Relaxed structures: Fm-3m LiI(100) on P42/mnm TiO2(100)

3 cells of LiI(100) on 4 of TiO2(100), with [001] along [001]; the film is strained by +2.5% and −0.9% in the plane and −0.2% along its normal. The learned potential PET-MAD placed the film on the substrate, for up to three pairs of terminations. DFT then relaxed up to 6 Å on each side of the interface, with the rest of the substrate held and the rest of the film rigid, and the same atoms of each slab alone.

The interface (21 I, 21 Li, 64 O and 32 Ti atoms), relaxed in r2SCAN+rVV10:
138
Lattice="-5.9148 0 0 -2.9574 -9.175 0 0 0 51.84" pbc="T T F"
O -5.917 -7.46 6.623
O -2.959 -7.46 6.623
O -5.917 -2.873 6.623
O -2.959 -2.873 6.623
Ti -7.397 -6.964 7.598
Ti -4.44 -6.964 7.598
Ti -4.44 -2.377 7.598
Ti -1.482 -2.377 7.598
O -5.912 -5.762 8.38
O -2.955 -5.762 8.38
O -5.912 -1.175 8.38
O -2.955 -1.175 8.38
O -7.393 -8.17 8.966
O -4.435 -8.17 8.966
O -4.435 -3.583 8.966
O -1.478 -3.583 8.966
Ti -5.925 -4.62 9.84
Ti -2.967 -4.62 9.84
Ti -5.925 -0.033 9.84
Ti -2.967 -0.033 9.84
O -7.394 -5.435 10.735
O -4.437 -5.435 10.735
O -4.437 -0.848 10.735
O -1.479 -0.848 10.735
O -5.914 -7.725 11.248
O -2.957 -7.725 11.248
O -5.914 -3.138 11.248
O -2.957 -3.138 11.248
Ti -7.393 -6.881 12.153
Ti -4.436 -6.881 12.153
Ti -4.436 -2.294 12.153
Ti -1.479 -2.294 12.153
O -5.915 -5.983 13.051
O -2.957 -5.983 13.051
O -5.915 -1.396 13.051
O -2.957 -1.396 13.051
O -7.393 -8.277 13.549
O -4.436 -8.277 13.549
O -4.436 -3.689 13.549
O -1.479 -3.689 13.549
Ti -5.915 -4.588 14.447
Ti -2.957 -4.588 14.447
Ti -2.957 0 14.447
Ti 0 0 14.447
O -7.394 -5.485 15.345
O -4.436 -5.485 15.345
O -4.436 -0.898 15.345
O -1.479 -0.898 15.345
O -5.915 -7.779 15.843
O -2.957 -7.779 15.843
O -5.915 -3.192 15.843
O -2.957 -3.192 15.843
Ti -7.393 -6.881 16.741
Ti -4.436 -6.881 16.741
Ti -4.436 -2.294 16.741
Ti -1.479 -2.294 16.741
O -5.915 -5.983 17.639
O -2.957 -5.983 17.639
O -5.915 -1.396 17.639
O -2.957 -1.396 17.639
O -7.393 -8.277 18.136
O -4.436 -8.277 18.136
O -4.436 -3.689 18.136
O -1.479 -3.689 18.136
Ti -5.915 -4.588 19.034
Ti -2.957 -4.588 19.034
Ti -2.957 0 19.034
Ti 0 0 19.034
O -4.436 -5.45 19.95
O -7.394 -5.448 19.922
O -4.436 -0.86 19.929
O -1.479 -0.858 19.94
O -5.891 -7.74 20.454
O -2.98 -7.741 20.456
O -5.92 -3.155 20.461
O -2.951 -3.153 20.46
Ti -4.436 -6.894 21.332
Ti -1.477 -2.316 21.349
Ti -7.392 -6.921 21.35
Ti -4.433 -2.313 21.35
O -5.91 -5.879 22.214
O -2.96 -5.882 22.214
O -5.884 -1.282 22.206
O -2.99 -1.279 22.216
O -7.391 -8.116 22.711
O -4.432 -3.498 22.811
O -1.478 -3.479 22.801
O -4.441 -8.067 22.887
Ti -5.907 -4.664 23.583
Ti -2.955 -4.67 23.581
Ti -2.933 -0.074 23.608
Ti -0.034 -0.076 23.589
O -1.476 -0.845 24.402
O -7.387 -5.212 24.502
O -4.432 -5.222 24.596
O -4.45 -0.334 24.691
Li -4.478 -5.649 26.648
Li -7.456 -9.131 26.724
I -4.657 -2.727 27.118
I -4.623 -8.49 27.156
I -7.6 -5.707 27.52
Li -1.649 -2.955 27.651
Li -4.645 -8.566 30.215
I -7.599 -8.784 30.273
Li -7.612 -5.858 30.338
Li -4.649 -2.646 30.322
I -1.693 -2.5 30.319
I -4.65 -5.619 30.392
Li -7.606 -8.706 33.284
I -4.648 -8.706 33.284
I -7.606 -5.647 33.284
Li -4.648 -5.647 33.284
I -4.648 -2.589 33.284
Li -1.691 -2.589 33.284
I -7.606 -8.706 36.262
Li -4.648 -8.706 36.262
Li -7.606 -5.647 36.262
I -4.648 -5.647 36.262
Li -4.648 -2.589 36.262
I -1.691 -2.589 36.262
Li -7.606 -8.706 39.239
I -4.648 -8.706 39.239
I -7.606 -5.647 39.239
Li -4.648 -5.647 39.239
I -4.648 -2.589 39.239
Li -1.691 -2.589 39.239
I -7.601 -8.706 42.146
I -4.644 -5.647 42.146
I -1.686 -2.589 42.146
Li -4.636 -8.691 42.273
Li -7.593 -5.633 42.273
Li -4.636 -2.574 42.273
Li -7.606 -8.697 44.936
Li -4.648 -5.639 44.936
Li -1.691 -2.58 44.936
I -4.648 -8.705 45.192
I -7.605 -5.647 45.192
I -4.648 -2.588 45.192

The strained slab of Fm-3m LiI(100) alone (21 I and 21 Li atoms), relaxed in r2SCAN+rVV10:
42
Lattice="-5.9148 0 0 -2.9574 -9.175 0 0 0 32" pbc="T T F"
I -4.651 -8.709 7.062
I -7.606 -5.653 7.061
I -4.643 -2.599 7.068
Li -7.624 -8.547 7.339
Li -4.657 -5.522 7.34
Li -1.71 -2.456 7.341
Li -4.643 -8.701 9.968
Li -7.602 -5.627 9.982
Li -4.65 -2.595 9.984
I -7.603 -8.72 10.118
I -4.644 -5.661 10.124
I -1.683 -2.603 10.119
Li -7.606 -8.713 13.031
I -4.648 -8.713 13.031
I -7.606 -5.655 13.031
Li -4.648 -5.655 13.031
I -4.648 -2.597 13.031
Li -1.691 -2.597 13.031
I -7.606 -8.713 16.009
Li -4.648 -8.713 16.009
Li -7.606 -5.655 16.009
I -4.648 -5.655 16.009
Li -4.648 -2.597 16.009
I -1.691 -2.597 16.009
Li -7.606 -8.713 18.986
I -4.648 -8.713 18.986
I -7.606 -5.655 18.986
Li -4.648 -5.655 18.986
I -4.648 -2.597 18.986
Li -1.691 -2.597 18.986
I -7.601 -8.713 21.893
I -4.644 -5.655 21.893
I -1.686 -2.597 21.893
Li -4.635 -8.699 22.02
Li -7.593 -5.641 22.02
Li -4.635 -2.582 22.02
Li -7.605 -8.705 24.683
Li -4.648 -5.647 24.683
Li -1.69 -2.588 24.683
I -4.647 -8.713 24.939
I -7.605 -5.655 24.939
I -4.647 -2.596 24.939
